Relaxed structures from a DFT study of F on O's site in amorphous In-Ga-Zn oxide (In:Ga:Zn = 1:4:1)

They can include metastable forms and reference structures, such as a clean host or a free molecule. Learned potentials proposed many of the starting structures, and made any amorphous part.

A periodic cell (FGa48In12O101Zn12, charge +1), relaxed in r2SCAN:
174
Lattice="12.9534 0 0 0 12.9534 0 0 0 12.9534" pbc="T T T"
O 3.679 12.04 0.035
O 12.203 5.354 0.111
O 4.722 5.485 0.209
O 1.723 9.04 0.34
Ga 0.236 10.107 0.386
O 8.822 9.145 0.467
O 9.731 6.486 0.743
O 2.692 3.437 0.918
Ga 2.909 5.361 1.107
F 7.133 6.628 1.212
Zn 10.524 8.281 1.294
Zn 7.34 10.008 1.435
O 1.277 0.214 1.568
In 7.22 1.796 1.627
Ga 9.68 12.449 1.633
O 5.936 3.416 1.729
O 10.304 3.679 1.712
Zn 5.289 7.162 1.823
O 9.208 1.284 1.863
In 2.905 11.926 1.93
In 12.472 4.599 1.98
Zn 2.67 8.694 2.035
O 0.57 10.727 2.142
O 11.38 0.054 2.162
O 12.747 2.576 2.158
O 3.465 6.852 2.166
O 8.265 11.507 2.337
In 1.877 2.094 2.436
O 1.446 5.259 2.404
Ga 10.961 1.963 2.459
O 3.76 10.202 2.466
In 9.403 5.331 2.72
O 6.304 8.807 2.713
O 3.619 0.784 2.793
O 11.131 8.9 2.956
Ga 12.916 12.372 2.962
O 1.388 8.069 3.324
O 6.591 0.79 3.387
Zn 6.075 4.412 3.389
O 11.376 5.631 3.439
O 8.886 7.24 3.522
Ga 1.914 6.396 3.775
In 12.94 9.418 3.818
Ga 4.925 1.421 3.879
O 8.003 4.153 3.873
O 5.834 6.311 3.917
Ga 7.143 7.622 3.894
Zn 4.923 9.864 3.943
Ga 7.664 12.28 3.901
O 1.039 0.48 4.076
O 4.755 3.216 4.202
O 11.163 2.027 4.311
O 1.721 3.07 4.302
Ga 10.014 8.491 4.337
O 12.22 11.359 4.442
O 3.263 5.604 4.809
O 6.534 11.1 4.782
Zn 0.119 2.069 4.855
O 9.118 12.744 4.924
Ga 3.2 3.778 5.04
O 9.194 9.974 5.003
Ga 11.921 6.096 5.113
O 4.022 8.429 5.131
Zn 2.565 12.825 5.115
O 3.581 11.104 5.25
O 0.787 6.242 5.364
Ga 4.614 6.708 5.391
O 11.274 7.801 5.526
O 4.369 0.809 5.578
Ga 10.131 1.254 5.583
Ga 8.019 3.817 5.716
O 7.234 8.143 5.655
O 1.014 9.685 5.747
Ga 2.849 9.565 6.05
Ga 7.52 9.937 6.054
Ga 0.085 11.293 6.115
Ga 9.999 11.394 6.065
O 11.398 4.911 6.388
In 5.207 11.909 6.383
O 9.186 2.528 6.476
O 8.486 5.438 6.463
O 6.613 2.95 6.577
O 1.365 12.49 6.647
O 10.841 0.054 6.812
O 12.718 2.085 6.784
O 3.518 3.251 6.769
Ga 5.035 2.053 6.926
O 5.418 6.038 6.907
O 11.513 10.581 6.891
O 5.905 10.053 7.066
Ga 1.336 6.179 7.155
O 8.636 10.865 7.28
O 6.359 0.443 7.446
In 7.228 6.865 7.354
Ga 12.306 3.72 7.509
In 11.711 8.682 7.493
O 1.046 4.436 7.709
O 3.029 6.482 7.695
Ga 0.687 0.784 7.792
In 10.011 5.58 7.892
O 2.904 9.412 7.895
In 7.889 1.792 8.059
O 0.197 7.309 8.091
Ga 2.404 3.29 8.288
O 10.122 7.662 8.281
O 4.236 11.984 8.251
Ga 4.497 5.451 8.505
O 4.434 1.703 8.684
O 7.283 8.456 8.74
Ga 10.959 0.142 8.751
O 12.755 12.48 8.806
O 11.279 4.314 8.926
Ga 6.126 9.876 8.854
O 9.089 0.183 8.96
O 1.491 1.877 8.989
O 5.978 4.261 9.026
O 8.293 6.134 9.15
Zn 3.343 7.873 9.061
Ga 3.278 10.727 9.089
Ga 8.536 11.375 9.058
Ga 5.516 0.092 9.19
O 8.624 3.359 9.305
O 11.43 1.792 9.522
O 3.47 4.163 9.457
O 12.438 9.53 9.623
O 6.772 11.475 9.565
Ga 8.884 8.025 9.654
Ga 4.971 2.965 9.909
O 4.733 6.721 9.871
Ga 0.223 7.868 9.891
O 6.636 1.576 10.015
Ga 7.505 4.699 9.96
Ga 10.301 3.158 10.074
O 4.695 9.665 10.053
O 9.101 9.902 10.096
Ga 12.938 11.238 10.224
O 2.045 11.437 10.223
O 1.958 8.093 10.417
O 10.994 11.901 10.454
Zn 0.245 2.091 10.579
O 12.407 6.511 10.867
O 4.698 12.725 10.85
O 1.208 3.695 11.288
O 9.568 7.415 11.315
Ga 2.918 12.612 11.368
O 9.432 1.676 11.511
O 10.076 4.41 11.456
Ga 7.584 1.495 11.564
O 6.71 5.128 11.57
Ga 5.357 6.49 11.604
Ga 10.691 0.324 11.682
O 2.023 1.2 11.75
O 4.588 2.965 11.743
O 6.75 7.861 11.729
Ga 5.483 9.252 11.742
Ga 0.581 5.328 11.797
In 10.122 10.169 11.85
Ga 10.784 6.059 11.993
O 12.085 1.408 12.111
Ga 2.722 2.909 12.101
Ga 2.478 7.88 12.137
O 0.235 11.482 12.103
O 4.29 8.025 12.425
O 2.067 6.121 12.545
Ga 5.471 12.209 12.463
O 7.546 2.962 12.732
Ga 8.283 7.465 12.76
O 6.164 10.544 12.815
O 9.891 12.024 12.834
Zn 0.45 0.355 12.874
O 6.788 0.438 12.914
Zn 9.541 3.286 12.929
Ga 5.848 3.976 12.891
O 11.633 9.221 12.918

A periodic cell (FGa48In12O101Zn12, charge +1), relaxed in HSE06:
174
Lattice="12.9534 0 0 0 12.9534 0 0 0 12.9534" pbc="T T T"
O 3.693 12.058 0.025
O 12.202 5.358 0.122
O 4.709 5.468 0.195
O 1.706 9.029 0.331
Ga 0.231 10.105 0.367
O 8.817 9.144 0.467
O 9.729 6.49 0.754
O 2.683 3.437 0.92
Ga 2.908 5.367 1.101
F 7.121 6.632 1.21
Zn 10.523 8.292 1.301
Zn 7.343 10.02 1.437
O 1.288 0.216 1.564
In 7.213 1.777 1.603
Ga 9.685 12.468 1.634
O 5.958 3.41 1.719
O 10.298 3.683 1.724
O 9.201 1.296 1.86
Zn 5.294 7.174 1.869
In 2.937 11.964 1.914
In 12.478 4.606 1.984
Zn 2.661 8.704 2.024
O 0.541 10.733 2.114
O 11.376 0.074 2.178
O 12.745 2.592 2.182
O 3.467 6.86 2.15
O 8.276 11.522 2.338
In 1.874 2.097 2.433
O 1.445 5.271 2.401
Ga 10.957 1.977 2.474
O 3.728 10.23 2.483
In 9.419 5.333 2.737
O 6.311 8.814 2.734
O 3.627 0.806 2.781
Ga 12.923 12.381 2.948
O 11.154 8.854 2.981
O 1.394 8.073 3.327
O 6.59 0.786 3.369
Zn 6.099 4.403 3.388
O 11.383 5.617 3.447
O 8.889 7.239 3.532
Ga 1.906 6.399 3.774
In 0.007 9.438 3.785
Ga 4.933 1.426 3.875
O 8.017 4.179 3.897
O 5.838 6.319 3.919
Ga 7.152 7.626 3.912
Zn 4.913 9.876 3.945
Ga 7.67 12.287 3.902
O 1.054 0.475 4.066
O 4.767 3.217 4.202
O 11.156 2.022 4.323
O 1.736 3.065 4.29
Ga 10.022 8.482 4.355
O 12.244 11.356 4.422
Zn 0.123 2.062 4.846
O 3.261 5.609 4.803
O 6.547 11.111 4.79
O 9.118 12.738 4.935
Ga 3.209 3.78 5.027
O 9.205 9.972 5.006
Ga 11.917 6.095 5.119
O 4.031 8.432 5.139
Zn 2.571 12.828 5.134
O 3.6 11.11 5.268
O 0.781 6.244 5.364
Ga 4.611 6.71 5.388
O 4.388 0.808 5.57
Ga 10.13 1.245 5.593
O 11.234 7.769 5.566
Ga 8.023 3.816 5.733
O 7.256 8.144 5.669
O 1.038 9.696 5.715
Ga 2.861 9.571 6.052
Ga 7.533 9.941 6.054
Ga 0.096 11.281 6.094
Ga 10.003 11.39 6.074
O 11.388 4.913 6.389
In 5.225 11.911 6.388
O 9.17 2.509 6.479
O 8.475 5.433 6.488
O 6.613 2.951 6.587
O 1.345 12.497 6.643
O 10.839 0.046 6.82
O 12.712 2.089 6.78
O 3.505 3.235 6.753
Ga 5.034 2.054 6.921
O 5.407 6.068 6.917
O 11.528 10.563 6.862
O 5.929 10.065 7.068
Ga 1.32 6.18 7.157
O 8.658 10.843 7.292
O 6.367 0.443 7.444
In 7.223 6.866 7.361
Ga 12.29 3.72 7.503
In 11.695 8.681 7.503
O 1.026 4.438 7.705
O 3.012 6.471 7.699
Ga 0.67 0.785 7.79
In 10.012 5.6 7.886
O 2.919 9.417 7.894
In 7.884 1.788 8.064
O 0.187 7.317 8.089
O 4.255 11.977 8.248
Ga 2.39 3.295 8.267
O 10.133 7.657 8.315
Ga 4.486 5.458 8.511
O 4.443 1.699 8.675
O 7.286 8.448 8.748
Ga 10.953 0.151 8.759
O 12.748 12.49 8.816
O 11.247 4.308 8.905
Ga 6.139 9.876 8.853
O 9.086 0.177 8.952
O 1.482 1.884 8.97
O 5.961 4.265 9.026
O 8.289 6.127 9.143
Zn 3.321 7.865 9.059
Ga 3.296 10.726 9.089
Ga 8.546 11.369 9.063
Ga 5.526 0.092 9.183
O 8.602 3.342 9.331
O 3.462 4.154 9.434
O 11.419 1.799 9.527
O 12.445 9.529 9.614
O 6.785 11.47 9.558
Ga 8.88 8.018 9.668
Ga 4.956 2.966 9.898
O 4.715 6.716 9.88
Ga 0.21 7.861 9.89
O 6.633 1.569 10.011
Ga 7.49 4.7 9.95
O 4.712 9.669 10.05
Ga 10.289 3.163 10.072
O 9.102 9.898 10.115
Ga 12.935 11.235 10.213
O 2.061 11.44 10.213
O 1.94 8.082 10.418
O 10.985 11.904 10.452
Zn 0.247 2.096 10.577
O 4.708 12.712 10.838
O 12.402 6.509 10.878
O 1.206 3.698 11.3
O 9.548 7.387 11.323
Ga 2.933 12.616 11.352
O 9.431 1.665 11.517
O 10.099 4.394 11.469
Ga 7.587 1.496 11.551
O 6.695 5.118 11.56
Ga 5.348 6.484 11.609
Ga 10.696 0.325 11.678
O 2.038 1.197 11.743
O 4.577 2.966 11.73
O 6.741 7.851 11.744
Ga 5.48 9.24 11.737
Ga 0.573 5.327 11.806
In 10.104 10.183 11.865
Ga 10.776 6.051 12.006
O 12.099 1.388 12.103
Ga 2.718 2.909 12.106
Ga 2.471 7.874 12.132
O 0.244 11.471 12.082
O 4.278 8.024 12.408
Ga 5.482 12.202 12.446
O 2.056 6.123 12.549
O 7.539 2.952 12.723
Ga 8.281 7.462 12.769
O 6.152 10.536 12.811
O 9.911 12.029 12.843
Zn 0.473 0.338 12.855
O 6.792 0.433 12.897
Zn 9.534 3.278 12.935
Ga 5.841 3.97 12.882
O 11.615 9.24 12.917

A periodic cell (FGa48In12O101Zn12, charge -1), relaxed in r2SCAN:
174
Lattice="12.9534 0 0 0 12.9534 0 0 0 12.9534" pbc="T T T"
Zn 9.418 3.331 0.006
Ga 5.75 3.931 0.045
O 3.692 11.949 0.036
O 12.258 5.325 0.075
O 6.162 10.377 0.144
Ga 5.636 8.58 0.248
O 1.902 8.996 0.202
Ga 0.396 10.051 0.312
O 8.985 9.235 0.466
O 9.83 6.562 0.664
O 4.708 5.264 0.786
O 2.565 3.31 0.921
Ga 2.863 5.237 1.212
Zn 10.668 8.289 1.273
In 7.178 1.572 1.547
O 1.312 0.217 1.551
Zn 7.55 10.044 1.592
Ga 9.742 12.485 1.631
O 10.279 3.714 1.709
F 7.459 5.417 1.661
O 9.213 1.317 1.788
O 5.785 3.023 1.756
Zn 5.208 6.887 1.861
In 2.946 11.92 1.941
In 12.389 4.613 1.974
Zn 2.633 8.647 2.027
O 11.409 0.127 2.142
O 0.608 10.722 2.067
O 12.708 2.605 2.282
O 3.288 6.815 2.297
O 8.358 11.61 2.412
Ga 10.916 2.008 2.484
In 1.838 2.084 2.499
O 1.393 5.098 2.466
O 3.705 10.154 2.495
In 9.275 5.304 2.758
O 3.575 0.738 2.946
O 11.01 9.046 2.931
Ga 12.934 12.386 2.897
O 1.118 7.977 3.077
O 6.639 9.184 3.105
Zn 6.174 4.348 3.202
O 6.584 0.747 3.413
O 11.297 5.675 3.414
O 8.866 7.237 3.585
Ga 1.865 6.413 3.687
In 12.87 9.444 3.723
O 5.821 6.378 3.794
Ga 4.961 1.51 3.869
Zn 4.992 9.912 3.905
O 7.987 4.099 3.998
Ga 7.141 7.679 4.001
Ga 7.694 12.305 3.987
O 0.977 0.509 4.053
O 4.786 3.302 4.208
O 11.082 2.078 4.342
Ga 9.951 8.55 4.329
O 1.782 2.985 4.415
O 12.172 11.404 4.351
Zn 0.057 2.107 4.819
O 3.181 5.636 4.808
O 6.575 11.215 4.937
O 4.006 8.46 5.046
O 9.136 12.798 4.999
Zn 2.597 12.932 5.041
Ga 3.235 3.823 5.061
Ga 11.876 6.16 5.072
O 9.164 10.009 5.073
Ga 4.587 6.724 5.246
O 3.606 11.178 5.177
O 0.744 6.303 5.309
O 11.272 7.88 5.471
O 1.018 9.762 5.518
O 4.373 0.906 5.599
Ga 10.115 1.316 5.669
Ga 7.955 3.838 5.812
O 7.228 8.123 5.799
Ga 2.832 9.631 5.906
Ga 0.096 11.338 5.987
Ga 7.479 9.942 6.141
Ga 9.977 11.427 6.119
O 11.347 4.998 6.377
In 5.185 11.95 6.402
O 9.183 2.578 6.589
O 6.602 2.873 6.604
O 8.342 5.451 6.61
O 1.335 12.554 6.57
O 5.419 5.911 6.668
O 12.64 2.146 6.761
O 3.571 3.413 6.838
O 11.558 10.624 6.843
O 10.816 0.089 6.882
Ga 4.995 2.078 6.985
Ga 1.34 6.238 7.078
O 5.87 10.092 7.147
O 8.636 10.884 7.34
In 11.704 8.72 7.45
O 6.321 0.441 7.53
Ga 12.272 3.8 7.475
In 7.03 6.886 7.526
O 3.034 6.552 7.61
Ga 0.641 0.827 7.728
O 1.022 4.5 7.675
O 2.612 9.489 7.712
In 9.938 5.62 7.9
O 0.159 7.32 8.023
In 7.853 1.778 8.112
Ga 4.469 5.394 8.241
O 10.117 7.695 8.241
O 4.099 12.127 8.185
Ga 2.372 3.366 8.317
O 4.354 1.763 8.738
Ga 10.938 0.149 8.8
O 7.326 8.554 8.8
O 12.756 12.542 8.8
O 1.436 1.937 8.927
O 5.967 4.21 8.922
O 11.222 4.334 8.903
Zn 3.442 8.002 8.902
Ga 3.188 10.752 8.897
O 9.062 0.18 9.047
Ga 6.02 9.854 8.969
Ga 8.457 11.382 9.105
Ga 5.431 0.103 9.215
O 8.255 6.17 9.263
O 5.162 6.831 9.286
O 8.586 3.344 9.372
O 3.458 4.307 9.436
O 11.384 1.804 9.582
Ga 8.946 8.125 9.627
O 12.478 9.523 9.626
O 6.705 11.461 9.635
O 4.399 9.593 9.728
Ga 0.267 7.839 9.826
Ga 4.917 3.051 9.931
Ga 7.438 4.668 9.944
O 6.574 1.585 10.022
Ga 10.279 3.194 10.099
O 9.175 9.97 10.119
O 2.013 11.432 10.14
Ga 0.048 11.257 10.18
O 2.018 7.845 10.295
O 11.067 11.939 10.488
Zn 0.231 2.059 10.555
O 12.482 6.461 10.823
O 4.689 12.611 10.862
Ga 5.652 6.742 11.052
O 1.227 3.647 11.241
O 9.786 7.517 11.215
Ga 2.917 12.493 11.37
Ga 7.542 1.468 11.545
O 10.059 4.437 11.483
O 6.429 5.096 11.474
O 9.396 1.694 11.562
Ga 10.696 0.38 11.7
O 2.02 1.109 11.689
O 4.508 2.987 11.75
Ga 0.657 5.291 11.78
In 10.291 10.215 11.824
Ga 10.881 6.06 11.939
O 4.401 7.79 11.944
O 6.952 7.826 11.88
Ga 2.586 7.747 12.015
O 12.116 1.422 12.137
Ga 2.674 2.808 12.119
O 0.311 11.46 12.079
Ga 5.508 11.93 12.405
O 2.133 6.031 12.587
O 7.443 2.961 12.696
Ga 8.567 7.587 12.653
O 6.802 0.278 12.81
O 9.964 12.035 12.843
Zn 0.475 0.32 12.852
O 11.778 9.181 12.874

A periodic cell (FGa48In12O101Zn12, charge -1), relaxed in HSE06:
174
Lattice="12.9534 0 0 0 12.9534 0 0 0 12.9534" pbc="T T T"
Zn 9.41 3.346 0.012
Ga 5.745 3.932 0.038
O 3.701 11.963 0.023
O 12.255 5.319 0.083
O 1.877 8.985 0.203
O 6.159 10.389 0.151
Ga 5.632 8.593 0.256
Ga 0.387 10.058 0.296
O 8.982 9.248 0.457
O 9.842 6.586 0.643
O 4.699 5.255 0.787
O 2.556 3.312 0.924
Ga 2.855 5.242 1.21
Zn 10.666 8.315 1.265
O 1.317 0.214 1.549
In 7.177 1.571 1.537
Zn 7.551 10.06 1.598
Ga 9.746 12.506 1.63
O 5.808 3.031 1.747
O 10.271 3.719 1.725
F 7.493 5.42 1.69
O 9.204 1.327 1.796
Zn 5.201 6.875 1.868
In 2.97 11.952 1.922
In 12.384 4.615 1.976
Zn 2.625 8.653 2.023
O 0.574 10.729 2.045
O 11.404 0.142 2.158
O 12.704 2.616 2.296
O 3.281 6.814 2.295
O 8.374 11.62 2.415
Ga 10.912 2.018 2.5
In 1.833 2.08 2.49
O 1.379 5.12 2.456
O 3.672 10.182 2.504
In 9.28 5.285 2.809
O 3.587 0.755 2.915
Ga 12.936 12.394 2.889
O 11.039 8.99 2.953
O 1.139 7.99 3.111
O 6.642 9.187 3.114
Zn 6.186 4.337 3.211
O 6.587 0.744 3.396
O 11.298 5.649 3.431
O 8.868 7.228 3.598
Ga 1.867 6.412 3.688
In 12.887 9.464 3.7
O 5.826 6.381 3.809
Ga 4.964 1.499 3.862
Zn 4.976 9.899 3.892
O 0.996 0.502 4.045
O 7.989 4.091 4.025
Ga 7.145 7.682 4.001
Ga 7.705 12.314 3.986
O 4.794 3.288 4.208
Ga 9.964 8.529 4.344
O 12.188 11.405 4.339
O 11.079 2.071 4.354
O 1.785 2.99 4.384
Zn 0.065 2.1 4.813
O 3.186 5.628 4.806
O 6.597 11.228 4.942
Ga 3.238 3.813 5.044
O 9.145 12.789 5.004
Ga 11.883 6.152 5.079
O 4.008 8.454 5.052
O 9.182 9.998 5.072
Zn 2.601 12.92 5.063
O 3.622 11.175 5.19
O 0.747 6.294 5.315
Ga 4.585 6.719 5.25
O 11.251 7.848 5.504
O 1.032 9.774 5.495
O 4.39 0.889 5.586
Ga 10.117 1.302 5.677
Ga 7.951 3.821 5.833
O 7.249 8.123 5.797
Ga 2.836 9.63 5.902
Ga 0.099 11.329 5.976
Ga 7.493 9.944 6.128
Ga 9.983 11.417 6.12
O 11.343 4.995 6.38
In 5.204 11.942 6.4
O 9.161 2.546 6.592
O 6.592 2.882 6.637
O 8.347 5.437 6.614
O 1.315 12.559 6.568
O 5.409 5.946 6.698
O 12.639 2.148 6.759
O 3.541 3.361 6.809
O 11.568 10.604 6.823
O 10.818 0.077 6.888
Ga 4.99 2.064 6.979
Ga 1.329 6.237 7.087
O 5.891 10.092 7.136
O 8.653 10.865 7.339
O 6.327 0.438 7.523
Ga 12.26 3.797 7.473
In 7.051 6.885 7.508
In 11.698 8.714 7.454
O 3.018 6.545 7.623
Ga 0.626 0.827 7.73
O 1.005 4.501 7.675
O 2.617 9.496 7.703
In 9.94 5.632 7.892
O 0.153 7.325 8.029
In 7.843 1.772 8.125
O 10.119 7.693 8.246
O 4.118 12.119 8.173
Ga 2.359 3.365 8.288
Ga 4.466 5.419 8.273
O 4.366 1.752 8.733
Ga 10.931 0.154 8.806
O 7.319 8.534 8.802
O 12.747 12.549 8.809
O 1.429 1.941 8.915
O 5.948 4.223 8.941
O 11.193 4.326 8.887
Zn 3.426 8.007 8.913
Ga 3.197 10.756 8.886
O 9.059 0.172 9.036
Ga 6.024 9.847 8.953
Ga 8.459 11.376 9.095
Ga 5.441 0.096 9.207
O 8.251 6.159 9.242
O 5.131 6.835 9.327
O 8.563 3.332 9.394
O 3.447 4.289 9.409
O 11.371 1.809 9.588
Ga 8.943 8.126 9.622
O 12.491 9.526 9.614
O 6.711 11.449 9.616
O 4.404 9.598 9.709
Ga 0.26 7.839 9.831
Ga 4.9 3.048 9.919
Ga 7.426 4.675 9.94
O 6.576 1.57 10.022
Ga 10.263 3.197 10.099
O 9.173 9.97 10.121
O 2.024 11.447 10.121
Ga 0.054 11.255 10.17
O 2.004 7.852 10.307
O 11.062 11.943 10.492
Zn 0.232 2.07 10.551
O 12.481 6.467 10.84
O 4.702 12.594 10.852
Ga 5.645 6.747 11.077
O 9.767 7.501 11.198
O 1.226 3.653 11.252
Ga 2.932 12.498 11.351
Ga 7.545 1.476 11.54
O 10.074 4.431 11.488
O 6.433 5.104 11.479
O 9.396 1.691 11.566
Ga 10.702 0.391 11.694
O 2.044 1.111 11.689
O 4.5 3.001 11.739
Ga 0.649 5.292 11.792
In 10.268 10.244 11.827
Ga 10.875 6.061 11.947
O 6.945 7.825 11.902
Ga 2.581 7.748 12.02
O 4.393 7.8 11.961
O 12.133 1.409 12.128
Ga 2.672 2.814 12.123
O 0.334 11.457 12.057
Ga 5.515 11.938 12.402
O 2.127 6.034 12.587
Ga 8.573 7.599 12.644
O 7.44 2.96 12.69
Zn 0.5 0.312 12.832
O 6.8 0.288 12.807
O 9.976 12.054 12.849
O 11.758 9.218 12.858
